Relaxed point defects in CaCN2 (R-3m)

Each is one defect in a periodic cell, named by the atoms that it adds and removes. Nearby atoms may have rearranged, and its site needn't be the most stable one. Unless it was free, the lattice is the bulk crystal's, which may come from another functional.

One interstitial H atom (C3Ca3HN6, net moment 1 μB), relaxed in r2SCAN with the lattice free:
13
Lattice="-0.1816 -2.0725 4.8542 -5.5508 -3.2233 0.157 5.5412 -3.2084 -0.2524" pbc="T T T"
Ca 1.907 -3.251 -0.047
N 3.972 -4.458 1.052
N -0.007 -4.343 1.104
N -3.656 -4.255 1.234
H -0.726 -1.784 1.592
C 3.309 -4.112 2.166
C -0.084 -4.302 2.33
C -3.776 -4.198 2.453
N 3.42 -4.257 3.405
N -0.168 -4.245 3.554
N -3.906 -4.157 3.673
Ca -2.042 -5.361 4.712
Ca -0.146 -2.056 4.721
